Relaxed structures from a DFT study of Ni at the Σ11 (113)[1-10] symmetric tilt grain boundary in fcc Rh

They can include metastable forms and reference structures, such as a clean host or a free molecule. Learned potentials proposed many of the starting structures, and made any amorphous part.

A periodic cell (NiRh107, net moment 2.3 μB), relaxed in r2SCAN:
108
Lattice="11.4019 0 0 0 11.4019 0 0 0 11.4019" pbc="T T T"
Rh 3.805 0 0
Ni 7.599 0 0
Rh 11.396 0 0
Rh 1.9 1.9 0
Rh 5.714 1.887 0
Rh 9.488 1.887 0
Rh 3.804 3.796 0
Rh 7.601 3.795 0
Rh 11.397 3.796 0
Rh 1.9 5.7 0
Rh 5.7 5.701 0
Rh 9.501 5.7 0
Rh 3.804 7.605 0
Rh 7.601 7.606 0
Rh 11.397 7.605 0
Rh 1.899 9.501 0
Rh 5.713 9.515 0
Rh 9.488 9.514 0
Rh 1.899 0 1.9
Rh 5.714 0 1.887
Rh 9.488 0 1.887
Rh 3.803 1.899 1.899
Rh 7.6 1.887 1.887
Rh 11.399 1.899 1.9
Rh 1.9 3.801 1.901
Rh 5.701 3.798 1.9
Rh 9.5 3.798 1.899
Rh 0 5.7 1.901
Rh 3.8 5.7 1.901
Rh 7.601 5.7 1.9
Rh 1.9 7.6 1.901
Rh 5.701 7.604 1.9
Rh 9.501 7.603 1.9
Rh 3.802 9.502 1.9
Rh 7.601 9.514 1.887
Rh 11.399 9.502 1.9
Rh 3.804 0 3.796
Rh 7.601 0 3.796
Rh 11.397 0 3.796
Rh 1.9 1.9 3.801
Rh 5.701 1.899 3.798
Rh 9.5 1.899 3.798
Rh 3.802 3.799 3.8
Rh 7.601 3.796 3.796
Rh 11.4 3.799 3.8
Rh 1.9 5.7 3.801
Rh 5.7 5.701 3.801
Rh 9.501 5.7 3.801
Rh 3.801 7.602 3.8
Rh 7.601 7.605 3.796
Rh 11.4 7.602 3.8
Rh 1.899 9.501 3.801
Rh 5.701 9.502 3.798
Rh 9.5 9.502 3.798
Rh 1.9 0 5.701
Rh 5.701 0 5.701
Rh 9.501 0 5.701
Rh 0 1.9 5.701
Rh 3.8 1.9 5.701
Rh 7.601 1.9 5.701
Rh 1.9 3.8 5.701
Rh 5.7 3.801 5.701
Rh 9.501 3.801 5.701
Rh -0.001 5.7 5.701
Rh 3.8 5.701 5.701
Rh 7.601 5.7 5.701
Rh 1.9 7.601 5.701
Rh 5.7 7.601 5.701
Rh 9.501 7.6 5.701
Rh 0 9.501 5.701
Rh 3.8 9.501 5.701
Rh 7.601 9.501 5.701
Rh 3.804 0 7.606
Rh 7.601 0 7.606
Rh 11.397 0 7.606
Rh 1.9 1.9 7.601
Rh 5.701 1.899 7.604
Rh 9.5 1.899 7.604
Rh 3.801 3.799 7.602
Rh 7.601 3.796 7.606
Rh 11.4 3.799 7.602
Rh 1.9 5.701 7.601
Rh 5.7 5.701 7.601
Rh 9.501 5.7 7.601
Rh 3.801 7.602 7.602
Rh 7.601 7.605 7.606
Rh 11.4 7.602 7.602
Rh 1.9 9.501 7.601
Rh 5.701 9.502 7.604
Rh 9.5 9.502 7.604
Rh 1.9 -0.001 9.502
Rh 5.714 0 9.515
Rh 9.487 0 9.516
Rh 3.802 1.899 9.502
Rh 7.6 1.887 9.515
Rh 11.399 1.899 9.502
Rh 1.9 3.801 9.501
Rh 5.701 3.798 9.502
Rh 9.501 3.798 9.502
Rh 0 5.7 9.501
Rh 3.799 5.701 9.501
Rh 7.601 5.701 9.502
Rh 1.899 7.6 9.501
Rh 5.701 7.603 9.502
Rh 9.5 7.603 9.502
Rh 3.802 9.502 9.502
Rh 7.601 9.515 9.515
Rh 11.399 9.502 9.502

A periodic cell (NiRh108), relaxed in r2SCAN:
109
Lattice="11.4019 0 0 0 11.4019 0 0 0 11.4019" pbc="T T T"
Rh 0.014 0.015 0.014
Rh 3.784 0.017 0.014
Rh 0.013 3.786 0.013
Rh 3.783 3.785 0.014
Rh 7.6 7.602 0.002
Ni 1.899 1.901 1.899
Rh 4.124 1.901 1.899
Rh 7.6 1.901 1.899
Rh 11.076 1.901 1.898
Rh 5.734 3.848 1.899
Rh 9.467 3.847 1.899
Rh 1.898 4.125 1.898
Rh 3.844 5.734 1.898
Rh 7.6 5.706 1.898
Rh 11.355 5.736 1.9
Rh 1.899 7.602 1.899
Rh 5.704 7.601 1.899
Rh 9.496 7.602 1.899
Rh 3.845 9.467 1.898
Rh 7.6 9.497 1.899
Rh 11.355 9.469 1.9
Rh 1.9 11.078 1.899
Rh 5.733 11.357 1.899
Rh 9.466 11.356 1.899
Rh 0.015 0.016 3.783
Rh 3.784 0.016 3.785
Rh 5.734 1.9 3.845
Rh 9.466 1.901 3.845
Rh 0.014 3.785 3.784
Rh 3.784 3.787 3.784
Rh 7.6 3.814 3.813
Rh 1.898 5.735 3.844
Rh 5.709 5.711 3.808
Rh 9.491 5.711 3.809
Rh 3.812 7.602 3.812
Rh 7.6 7.601 3.796
Rh 11.387 7.601 3.813
Rh 1.898 9.467 3.844
Rh 5.709 9.492 3.808
Rh 9.491 9.493 3.809
Rh 7.6 11.389 3.813
Rh 1.899 1.901 4.124
Rh 3.845 1.9 5.733
Rh 7.6 1.901 5.705
Rh 11.355 1.901 5.734
Rh 1.899 3.847 5.734
Rh 5.709 3.81 5.708
Rh 9.491 3.81 5.709
Rh 3.808 5.711 5.709
Rh 7.6 5.705 5.703
Rh 11.391 5.711 5.709
Rh 1.899 7.601 5.704
Rh 5.704 7.601 5.703
Rh 9.496 7.602 5.703
Rh 3.807 9.492 5.709
Rh 7.6 9.498 5.703
Rh 11.391 9.493 5.708
Rh 1.899 11.357 5.733
Rh 5.709 11.394 5.709
Rh 9.491 11.393 5.709
Rh 7.599 0.002 7.6
Rh 1.899 1.901 7.6
Rh 5.704 1.901 7.6
Rh 9.496 1.9 7.6
Rh 3.812 3.814 7.6
Rh 7.6 3.8 7.6
Rh 11.387 3.815 7.599
Rh 1.899 5.706 7.6
Rh 5.703 5.705 7.6
Rh 9.497 5.705 7.6
Rh 0.001 7.603 7.6
Rh 3.797 7.601 7.6
Rh 7.6 7.602 7.6
Rh 1.899 9.497 7.6
Rh 5.703 9.498 7.599
Rh 9.497 9.498 7.6
Rh 3.813 11.388 7.6
Rh 11.387 11.39 7.6
Rh 3.845 1.901 9.465
Rh 7.599 1.901 9.495
Rh 11.355 1.902 9.466
Rh 1.899 3.847 9.467
Rh 5.709 3.81 9.49
Rh 9.491 3.81 9.491
Rh 3.808 5.71 9.491
Rh 7.6 5.706 9.497
Rh 11.392 5.711 9.49
Rh 1.899 7.602 9.495
Rh 5.704 7.601 9.497
Rh 9.496 7.602 9.497
Rh 3.809 9.493 9.49
Rh 7.6 9.498 9.497
Rh 11.392 9.493 9.49
Rh 1.898 11.356 9.466
Rh 5.709 11.393 9.491
Rh 9.491 11.394 9.491
Rh 1.899 1.901 11.076
Rh 5.733 1.901 11.355
Rh 9.466 1.901 11.355
Rh 7.599 3.815 11.387
Rh 1.9 5.736 11.355
Rh 5.709 5.71 11.391
Rh 9.491 5.711 11.392
Rh 3.812 7.602 11.387
Rh 11.387 7.602 11.387
Rh 1.899 9.468 11.355
Rh 5.708 9.493 11.391
Rh 9.491 9.493 11.392
Rh 7.6 11.389 11.387

A periodic cell (NiRh167, net moment 2.1 μB), relaxed in r2SCAN with the first 21 atoms held:
168
Lattice="9.4061 4.4566 0 0 8.9132 0 0 0 27.7499" pbc="T T T"
Rh 1.344 3.24 0
Rh 4.031 3.24 0
Rh 6.719 3.24 0
Rh 0 7.696 0
Rh 2.687 7.696 0
Rh 5.375 7.696 0
Rh 8.062 7.696 0
Rh 0 1.211 1.266
Rh 1.344 5.667 1.266
Rh 4.031 5.668 1.266
Rh 6.719 5.668 1.266
Rh 2.687 10.124 1.266
Rh 5.375 10.124 1.266
Rh 8.062 10.124 1.266
Rh 0 1.211 26.484
Rh 1.344 5.667 26.484
Rh 4.031 5.668 26.484
Rh 6.719 5.668 26.484
Rh 2.687 10.124 26.484
Rh 5.375 10.124 26.484
Rh 8.062 10.124 26.484
Rh 2.686 3.65 2.327
Rh 5.373 3.65 2.328
Rh 1.342 8.106 2.327
Rh 4.03 8.106 2.328
Rh 6.717 8.107 2.328
Rh 9.404 8.107 2.327
Rh 8.06 12.563 2.328
Rh 1.343 1.628 3.508
Rh -0.001 6.085 3.509
Rh 2.687 6.085 3.509
Rh 5.375 6.085 3.51
Rh 8.061 6.085 3.509
Rh 4.031 10.542 3.509
Rh 6.717 10.542 3.51
Rh 1.343 4.052 4.649
Rh 4.03 4.052 4.649
Rh 6.717 4.052 4.65
Rh 2.686 8.508 4.648
Rh 5.374 8.509 4.65
Rh 8.061 8.509 4.649
Rh 9.405 12.965 4.648
Rh 2.684 2.027 5.793
Rh 1.341 6.484 5.795
Rh 4.03 6.483 5.795
Rh 6.719 6.485 5.8
Rh 9.404 6.484 5.793
Rh 5.37 10.941 5.8
Rh 8.059 10.94 5.795
Rh 2.685 4.459 6.943
Rh 5.374 4.459 6.942
Rh 8.062 4.459 6.94
Rh 1.342 8.917 6.942
Rh 4.029 8.915 6.94
Rh 6.716 8.916 6.942
Rh 9.405 8.916 6.943
Rh 1.343 2.436 8.09
Rh 4.029 2.434 8.089
Rh 2.687 6.891 8.088
Rh 5.375 6.89 8.089
Rh 8.063 6.89 8.089
Rh 6.717 11.347 8.089
Rh 9.405 11.347 8.088
Rh 0.001 0.412 9.233
Rh 1.342 4.871 9.241
Rh 4.028 4.865 9.235
Rh 6.719 4.861 9.237
Rh 2.683 9.326 9.234
Rh 5.371 9.318 9.237
Rh 8.062 9.322 9.235
Rh 0.01 2.839 10.378
Rh 2.672 2.839 10.378
Rh 5.367 2.834 10.372
Rh 1.342 7.293 10.378
Rh 4.026 7.289 10.374
Rh 6.722 7.291 10.372
Rh 8.063 11.745 10.374
Rh 1.342 0.827 11.557
Rh 0.01 5.257 11.56
Rh 2.675 5.257 11.56
Rh 5.37 5.269 11.552
Rh 8.068 5.276 11.551
Rh 4.023 9.732 11.55
Rh 6.721 9.726 11.552
Ni 1.341 3.238 12.596
Rh 4.008 3.25 12.608
Rh 6.71 3.254 12.609
Rh 2.687 7.711 12.613
Rh 5.378 7.711 12.609
Rh 8.08 7.706 12.608
Rh 9.401 12.167 12.613
Rh 0.003 1.244 13.864
Rh 1.34 5.671 13.871
Rh 4.027 5.676 13.868
Rh 6.718 5.681 13.872
Rh 5.368 10.138 13.872
Rh 8.059 10.132 13.868
Rh 2.676 10.158 13.863
Rh 1.341 3.266 15.089
Rh 4.028 3.256 15.136
Rh 6.716 3.254 15.138
Rh 2.685 7.712 15.136
Rh 5.371 7.711 15.138
Rh 8.059 7.712 15.136
Rh 9.401 12.168 15.136
Rh 1.342 0.824 16.18
Rh 0.003 5.274 16.191
Rh 2.682 5.274 16.191
Rh 5.374 5.274 16.196
Rh 8.063 5.273 16.194
Rh 4.027 9.729 16.194
Rh 6.716 9.731 16.196
Rh 0.002 2.839 17.368
Rh 2.681 2.839 17.367
Rh 5.372 2.837 17.375
Rh 1.341 7.294 17.376
Rh 4.029 7.294 17.378
Rh 6.717 7.294 17.375
Rh 8.06 11.75 17.378
Rh 0 0.412 18.514
Rh 1.342 4.869 18.515
Rh 4.028 4.869 18.515
Rh 6.718 4.868 18.516
Rh 2.683 9.326 18.514
Rh 5.372 9.325 18.516
Rh 8.061 9.325 18.515
Rh 1.343 2.439 19.657
Rh 4.027 2.439 19.656
Rh 2.687 6.895 19.662
Rh 5.375 6.894 19.662
Rh 8.065 6.896 19.656
Rh 6.717 11.351 19.662
Rh 9.405 11.352 19.662
Rh 2.685 4.462 20.808
Rh 5.373 4.462 20.807
Rh 8.061 4.462 20.808
Rh 1.342 8.919 20.808
Rh 4.029 8.919 20.808
Rh 6.717 8.918 20.807
Rh 9.405 8.919 20.808
Rh 2.685 2.029 21.954
Rh 1.341 6.485 21.956
Rh 4.029 6.485 21.956
Rh 6.717 6.486 21.954
Rh 9.404 6.486 21.954
Rh 5.371 10.942 21.954
Rh 8.06 10.941 21.956
Rh 1.342 4.055 23.101
Rh 4.03 4.055 23.1
Rh 6.717 4.055 23.1
Rh 2.686 8.512 23.101
Rh 5.373 8.511 23.1
Rh 8.06 8.511 23.1
Rh 9.405 12.968 23.101
Rh 1.342 1.63 24.241
Rh 2.686 6.086 24.242
Rh 5.373 6.086 24.242
Rh 8.061 6.086 24.241
Rh 4.03 10.543 24.241
Rh 6.717 10.543 24.242
Rh 9.405 10.543 24.242
Rh 2.686 3.649 25.423
Rh 5.373 3.649 25.423
Rh 1.341 8.106 25.423
Rh 4.029 8.106 25.423
Rh 6.716 8.106 25.423
Rh 9.404 8.106 25.423
Rh 8.06 12.562 25.423

A periodic cell (NiRh167, net moment 2 μB), relaxed in r2SCAN with the first 21 atoms held:
168
Lattice="9.4061 4.4566 0 0 8.9132 0 0 0 27.7499" pbc="T T T"
Rh 1.344 3.24 0
Rh 4.031 3.24 0
Rh 6.719 3.24 0
Rh 0 7.696 0
Rh 2.687 7.696 0
Rh 5.375 7.696 0
Rh 8.062 7.696 0
Rh 0 1.211 1.266
Rh 1.344 5.667 1.266
Rh 4.031 5.668 1.266
Rh 6.719 5.668 1.266
Rh 2.687 10.124 1.266
Rh 5.375 10.124 1.266
Rh 8.062 10.124 1.266
Rh 0 1.211 26.484
Rh 1.344 5.667 26.484
Rh 4.031 5.668 26.484
Rh 6.719 5.668 26.484
Rh 2.687 10.124 26.484
Rh 5.375 10.124 26.484
Rh 8.062 10.124 26.484
Rh 2.686 3.65 2.327
Rh 5.373 3.65 2.326
Rh 1.342 8.106 2.326
Rh 4.029 8.106 2.326
Rh 6.717 8.107 2.328
Rh 9.404 8.107 2.326
Rh 8.06 12.563 2.328
Rh 1.343 1.629 3.508
Rh 2.687 6.086 3.509
Rh 5.375 6.085 3.509
Rh 8.066 6.086 3.513
Rh 4.03 10.542 3.508
Rh 6.714 10.543 3.513
Rh 9.404 10.541 3.509
Rh 1.343 4.053 4.649
Rh 4.03 4.053 4.65
Rh 6.718 4.052 4.648
Rh -0.001 8.509 4.647
Rh 2.686 8.51 4.648
Rh 5.373 8.509 4.647
Rh 8.061 8.508 4.649
Rh 0 2.028 5.798
Rh 2.685 2.03 5.794
Rh 1.341 6.484 5.793
Rh 4.029 6.484 5.793
Rh 6.716 6.483 5.793
Rh 5.37 10.941 5.798
Rh 8.06 10.94 5.793
Rh 2.686 4.463 6.946
Rh 5.373 4.459 6.942
Rh 8.063 4.456 6.943
Rh 1.345 8.92 6.939
Rh 4.027 8.92 6.939
Rh 6.714 8.912 6.943
Rh 9.405 8.915 6.942
Rh 1.352 2.439 8.099
Rh 4.021 2.439 8.099
Rh 0.003 6.89 8.085
Rh 2.687 6.896 8.088
Rh 5.371 6.89 8.085
Rh 8.065 6.894 8.085
Rh 6.715 11.35 8.085
Rh 0.003 0.417 9.229
Rh 1.351 4.855 9.237
Rh 4.02 4.855 9.237
Rh 6.715 4.869 9.229
Rh 2.686 9.339 9.239
Rh 5.368 9.33 9.229
Rh 8.063 9.325 9.23
Rh 0.013 2.836 10.366
Ni 2.685 2.838 10.355
Rh 5.357 2.836 10.366
Rh 1.339 7.292 10.365
Rh 4.031 7.293 10.365
Rh 6.719 7.294 10.367
Rh 8.058 11.75 10.367
Rh 1.35 0.828 11.536
Rh 0.004 5.267 11.546
Rh 2.686 5.26 11.535
Rh 5.368 5.267 11.546
Rh 8.062 5.274 11.546
Rh 4.022 9.741 11.536
Rh 6.717 9.731 11.546
Rh 1.367 3.25 12.58
Rh 4.003 3.25 12.58
Rh 6.711 3.256 12.606
Rh 0.001 7.716 12.605
Rh 2.685 7.71 12.6
Rh 5.369 7.716 12.604
Rh 8.064 7.713 12.606
Rh 1.343 5.681 13.869
Rh 4.025 5.681 13.869
Rh 6.712 5.689 13.863
Rh 9.402 5.688 13.866
Rh 2.684 10.132 13.86
Rh 5.372 10.144 13.866
Rh 8.061 10.145 13.863
Rh 1.34 3.254 15.124
Rh 4.029 3.254 15.124
Rh 6.715 3.256 15.135
Rh 2.684 7.709 15.133
Rh 5.372 7.713 15.135
Rh 8.059 7.712 15.135
Rh 9.403 12.169 15.135
Rh 1.342 0.818 16.191
Rh -0.001 5.273 16.193
Rh 2.686 5.274 16.192
Rh 5.373 5.273 16.193
Rh 8.06 5.273 16.193
Rh 4.03 9.731 16.191
Rh 6.718 9.73 16.193
Rh 2.685 2.841 17.364
Rh 5.373 2.836 17.375
Rh 1.342 7.294 17.375
Rh 4.029 7.294 17.375
Rh 6.716 7.293 17.375
Rh 9.404 7.293 17.375
Rh 8.061 11.75 17.375
Rh 1.342 4.868 18.515
Rh 4.029 4.868 18.515
Rh 6.717 4.868 18.515
Rh 9.405 4.868 18.515
Rh 2.686 9.326 18.514
Rh 5.372 9.325 18.515
Rh 8.06 9.325 18.515
Rh 1.344 2.438 19.658
Rh 4.029 2.438 19.658
Rh 2.686 6.895 19.661
Rh 5.374 6.894 19.661
Rh 8.062 6.894 19.661
Rh 6.717 11.351 19.661
Rh 9.405 11.351 19.661
Rh 2.686 4.462 20.807
Rh 5.373 4.461 20.808
Rh 8.061 4.462 20.808
Rh 1.342 8.919 20.807
Rh 4.029 8.919 20.807
Rh 6.717 8.918 20.808
Rh 9.405 8.918 20.807
Rh 2.685 2.029 21.954
Rh 1.341 6.485 21.955
Rh 4.029 6.485 21.955
Rh 6.716 6.485 21.955
Rh 9.404 6.485 21.955
Rh 5.372 10.942 21.955
Rh 8.06 10.942 21.955
Rh 1.342 4.055 23.1
Rh 4.029 4.055 23.1
Rh 6.717 4.055 23.1
Rh 2.686 8.512 23.1
Rh 5.373 8.511 23.101
Rh 8.061 8.511 23.1
Rh 9.405 12.968 23.101
Rh 1.343 1.63 24.241
Rh 2.686 6.086 24.241
Rh 5.374 6.086 24.241
Rh 8.061 6.086 24.241
Rh 4.03 10.543 24.241
Rh 6.717 10.543 24.241
Rh 9.405 10.543 24.241
Rh 2.685 3.649 25.423
Rh 5.373 3.649 25.423
Rh 1.342 8.106 25.423
Rh 4.029 8.106 25.423
Rh 6.716 8.106 25.423
Rh 9.404 8.106 25.423
Rh 8.06 12.562 25.423

A periodic cell (NiRh167, net moment 2.1 μB), relaxed in r2SCAN with the first 21 atoms held:
168
Lattice="9.4061 4.4566 0 0 8.9132 0 0 0 27.7499" pbc="T T T"
Rh 1.344 3.24 0
Rh 4.031 3.24 0
Rh 6.719 3.24 0
Rh 0 7.696 0
Rh 2.687 7.696 0
Rh 5.375 7.696 0
Rh 8.062 7.696 0
Rh 0 1.211 1.266
Rh 1.344 5.667 1.266
Rh 4.031 5.668 1.266
Rh 6.719 5.668 1.266
Rh 2.687 10.124 1.266
Rh 5.375 10.124 1.266
Rh 8.062 10.124 1.266
Rh 0 1.211 26.484
Rh 1.344 5.667 26.484
Rh 4.031 5.668 26.484
Rh 6.719 5.668 26.484
Rh 2.687 10.124 26.484
Rh 5.375 10.124 26.484
Rh 8.062 10.124 26.484
Rh 2.686 3.65 2.327
Rh 5.374 3.65 2.328
Rh 1.342 8.106 2.326
Rh 4.03 8.107 2.327
Rh 6.716 8.107 2.328
Rh 9.404 8.106 2.327
Rh 8.06 12.563 2.327
Rh 1.343 1.629 3.509
Rh 2.687 6.085 3.508
Rh 5.375 6.086 3.509
Rh 8.062 6.086 3.508
Rh 4.03 10.543 3.508
Rh 6.718 10.543 3.509
Rh 9.405 10.542 3.508
Rh 1.343 4.053 4.649
Rh 4.031 4.052 4.648
Rh -0.001 8.509 4.647
Rh 2.686 8.509 4.647
Rh 8.06 8.509 4.648
Rh 6.721 4.054 4.652
Rh 5.37 8.51 4.652
Rh 2.685 2.028 5.795
Rh 1.342 6.485 5.794
Rh 4.028 6.484 5.792
Rh 6.716 6.484 5.794
Rh 9.404 6.485 5.795
Rh 5.373 10.941 5.794
Rh 8.061 10.941 5.792
Rh 2.686 4.46 6.94
Rh 5.373 4.459 6.94
Rh 8.063 4.46 6.943
Rh 1.342 8.917 6.941
Rh 4.028 8.917 6.943
Rh 6.717 8.916 6.94
Rh 9.404 8.916 6.94
Rh 1.343 2.44 8.091
Rh 4.032 2.434 8.087
Rh 0.001 6.895 8.085
Rh 2.686 6.895 8.085
Rh 5.372 6.888 8.09
Rh 8.06 6.891 8.087
Rh 6.721 11.345 8.09
Rh 0.007 0.416 9.24
Rh 1.342 4.873 9.235
Rh 4.025 4.865 9.233
Rh 6.72 4.868 9.231
Rh 2.677 9.329 9.24
Rh 5.37 9.325 9.231
Rh 8.065 9.322 9.233
Rh 0.007 2.821 10.375
Rh 2.676 2.822 10.375
Rh 5.371 2.836 10.369
Rh 1.342 7.306 10.374
Rh 4.022 7.297 10.371
Rh 6.718 7.292 10.369
Rh 8.067 11.754 10.371
Ni 1.343 0.815 11.536
Rh 5.376 5.273 11.549
Rh 8.081 5.273 11.548
Rh 4.01 9.73 11.548
Rh 6.715 9.729 11.549
Rh 2.688 5.274 11.551
Rh 9.403 9.73 11.551
Rh 1.341 3.23 12.596
Rh 4.024 3.251 12.604
Rh 6.72 3.257 12.607
Rh 0.012 7.735 12.599
Rh 2.67 7.735 12.599
Rh 5.368 7.714 12.606
Rh 8.064 7.708 12.605
Rh 0.006 1.222 13.857
Rh 1.34 5.674 13.866
Rh 4.021 5.689 13.87
Rh 6.718 5.682 13.87
Rh 2.674 10.135 13.857
Rh 5.368 10.139 13.87
Rh 8.065 10.146 13.87
Rh 1.34 3.246 15.13
Rh 4.028 3.259 15.133
Rh 6.717 3.256 15.135
Rh 0 7.712 15.131
Rh 2.68 7.713 15.131
Rh 5.37 7.713 15.135
Rh 8.059 7.715 15.133
Rh 1.342 0.818 16.195
Rh 0 5.274 16.194
Rh 2.684 5.274 16.194
Rh 5.373 5.274 16.194
Rh 8.064 5.276 16.192
Rh 4.027 9.733 16.192
Rh 6.718 9.731 16.194
Rh 2.685 2.837 17.376
Rh 5.373 2.837 17.374
Rh 1.341 7.293 17.377
Rh 4.027 7.293 17.375
Rh 6.716 7.293 17.374
Rh 9.404 7.293 17.376
Rh 8.062 11.75 17.375
Rh 1.342 4.868 18.517
Rh 4.029 4.869 18.516
Rh 6.719 4.869 18.512
Rh 9.405 4.868 18.517
Rh 2.685 9.325 18.517
Rh 5.371 9.325 18.512
Rh 8.06 9.325 18.516
Rh 1.343 2.438 19.662
Rh 4.03 2.438 19.661
Rh 2.686 6.895 19.662
Rh 5.374 6.895 19.661
Rh 8.061 6.895 19.661
Rh 6.717 11.351 19.661
Rh 9.405 11.351 19.662
Rh 2.686 4.461 20.809
Rh 5.373 4.462 20.807
Rh 8.06 4.462 20.808
Rh 1.342 8.918 20.81
Rh 4.03 8.918 20.808
Rh 6.716 8.919 20.807
Rh 9.404 8.918 20.809
Rh 2.685 2.029 21.955
Rh 1.341 6.484 21.956
Rh 4.029 6.485 21.955
Rh 6.716 6.485 21.955
Rh 9.403 6.485 21.955
Rh 5.372 10.942 21.955
Rh 8.06 10.942 21.955
Rh 1.342 4.054 23.101
Rh 4.029 4.055 23.101
Rh 6.717 4.055 23.1
Rh 2.686 8.511 23.101
Rh 5.373 8.512 23.1
Rh 8.061 8.511 23.101
Rh 9.404 12.968 23.101
Rh 1.342 1.629 24.241
Rh 2.686 6.086 24.242
Rh 5.374 6.086 24.241
Rh 8.061 6.086 24.241
Rh 4.03 10.543 24.242
Rh 6.717 10.543 24.241
Rh 9.405 10.543 24.242
Rh 2.686 3.649 25.423
Rh 5.373 3.649 25.424
Rh 1.341 8.106 25.423
Rh 4.029 8.106 25.424
Rh 6.716 8.106 25.423
Rh 9.404 8.105 25.423
Rh 8.06 12.562 25.423

A periodic cell (NiRh167, net moment 2.1 μB), relaxed in r2SCAN with the first 21 atoms held:
168
Lattice="9.4061 4.4566 0 0 8.9132 0 0 0 27.7499" pbc="T T T"
Rh 1.344 3.24 0
Rh 4.031 3.24 0
Rh 6.719 3.24 0
Rh 0 7.696 0
Rh 2.687 7.696 0
Rh 5.375 7.696 0
Rh 8.062 7.696 0
Rh 0 1.211 1.266
Rh 1.344 5.667 1.266
Rh 4.031 5.668 1.266
Rh 6.719 5.668 1.266
Rh 2.687 10.124 1.266
Rh 5.375 10.124 1.266
Rh 8.062 10.124 1.266
Rh 0 1.211 26.484
Rh 1.344 5.667 26.484
Rh 4.031 5.668 26.484
Rh 6.719 5.668 26.484
Rh 2.687 10.124 26.484
Rh 5.375 10.124 26.484
Rh 8.062 10.124 26.484
Rh 2.686 3.65 2.327
Rh 5.373 3.65 2.326
Rh 1.342 8.107 2.327
Rh 4.029 8.107 2.327
Rh 6.717 8.107 2.328
Rh 9.404 8.107 2.326
Rh 8.061 12.564 2.328
Rh 1.343 1.629 3.509
Rh 2.687 6.085 3.508
Rh 5.375 6.086 3.509
Rh 8.061 6.086 3.509
Rh 4.031 10.543 3.508
Rh 6.718 10.543 3.509
Rh 9.405 10.542 3.509
Rh 1.342 4.053 4.648
Rh 4.03 4.053 4.648
Rh 6.718 4.053 4.649
Rh 2.686 8.509 4.648
Rh 5.374 8.51 4.649
Rh 8.061 8.51 4.649
Rh 9.405 12.967 4.649
Rh 2.685 2.029 5.794
Rh 1.342 6.485 5.793
Rh 4.029 6.485 5.793
Rh 6.716 6.486 5.795
Rh 9.404 6.486 5.794
Rh 5.372 10.942 5.794
Rh 8.06 10.942 5.795
Rh 2.686 4.461 6.941
Rh 5.374 4.46 6.94
Rh 8.064 4.462 6.945
Rh 1.343 8.918 6.94
Rh 4.029 8.918 6.94
Rh 6.715 8.918 6.944
Rh 9.404 8.917 6.94
Rh 1.343 2.437 8.088
Rh 4.031 2.437 8.088
Rh 0 6.893 8.085
Rh 2.687 6.895 8.087
Rh 5.373 6.894 8.086
Rh 8.061 6.893 8.088
Rh 6.718 11.349 8.088
Rh 0 0.413 9.236
Rh 1.342 4.869 9.232
Rh 4.03 4.869 9.232
Rh 6.717 4.867 9.232
Rh 2.686 9.327 9.234
Rh 5.372 9.326 9.236
Rh 8.06 9.323 9.232
Rh 0 2.836 10.375
Rh 2.685 2.837 10.375
Rh 5.371 2.836 10.375
Rh 1.345 7.296 10.372
Rh 4.025 7.296 10.372
Rh 6.713 7.288 10.375
Rh 8.063 11.745 10.375
Rh 0.001 5.272 11.55
Rh 5.372 5.271 11.55
Rh 1.352 0.82 11.569
Rh 2.686 5.274 11.553
Rh 8.066 5.272 11.553
Rh 4.021 9.733 11.568
Rh 6.713 9.729 11.553
Rh 1.353 3.252 12.617
Rh 4.016 3.252 12.617
Rh 6.713 3.253 12.611
Rh 0.001 7.714 12.611
Rh 2.685 7.724 12.623
Rh 5.368 7.715 12.611
Rh 8.063 7.71 12.611
Rh 0.01 1.229 13.873
Rh 1.332 5.679 13.873
Rh 4.035 5.679 13.873
Rh 6.721 5.681 13.873
Ni 2.683 10.126 13.873
Rh 5.356 10.142 13.874
Rh 8.052 10.137 13.873
Rh 1.353 3.251 15.132
Rh 4.015 3.251 15.132
Rh 6.712 3.253 15.139
Rh 0 7.714 15.139
Rh 2.684 7.724 15.126
Rh 5.367 7.715 15.139
Rh 8.062 7.709 15.139
Rh 1.352 0.821 16.18
Rh 0.001 5.273 16.198
Rh 2.686 5.275 16.195
Rh 5.372 5.272 16.198
Rh 8.066 5.273 16.196
Rh 4.021 9.734 16.18
Rh 6.713 9.73 16.196
Rh 0 2.836 17.374
Rh 2.685 2.836 17.374
Rh 5.371 2.836 17.374
Rh 1.345 7.296 17.376
Rh 4.025 7.295 17.376
Rh 6.713 7.288 17.374
Rh 8.063 11.745 17.374
Rh 0 0.411 18.514
Rh 1.342 4.867 18.518
Rh 4.029 4.867 18.518
Rh 6.717 4.866 18.517
Rh 2.685 9.325 18.516
Rh 5.371 9.325 18.513
Rh 8.06 9.322 18.517
Rh 1.342 2.437 19.662
Rh 4.03 2.437 19.661
Rh 0 6.894 19.664
Rh 2.686 6.895 19.662
Rh 5.373 6.894 19.664
Rh 8.06 6.893 19.661
Rh 6.718 11.35 19.661
Rh 2.686 4.461 20.809
Rh 5.374 4.46 20.809
Rh 8.063 4.461 20.805
Rh 1.342 8.918 20.809
Rh 4.029 8.918 20.809
Rh 6.714 8.918 20.805
Rh 9.403 8.917 20.809
Rh 2.685 2.028 21.956
Rh 1.341 6.484 21.956
Rh 4.028 6.484 21.956
Rh 6.716 6.485 21.954
Rh 9.404 6.485 21.956
Rh 5.372 10.941 21.956
Rh 8.06 10.941 21.954
Rh 1.342 4.054 23.101
Rh 4.03 4.054 23.101
Rh 6.718 4.055 23.101
Rh 2.686 8.511 23.102
Rh 5.373 8.511 23.1
Rh 8.06 8.511 23.101
Rh 9.405 12.968 23.101
Rh 1.342 1.629 24.242
Rh 2.686 6.085 24.242
Rh 5.374 6.085 24.242
Rh 8.061 6.086 24.241
Rh 4.03 10.543 24.242
Rh 6.717 10.543 24.241
Rh 9.404 10.542 24.241
Rh 2.686 3.649 25.424
Rh 5.373 3.649 25.424
Rh 1.341 8.105 25.423
Rh 4.029 8.106 25.423
Rh 6.716 8.106 25.423
Rh 9.404 8.105 25.424
Rh 8.06 12.562 25.423
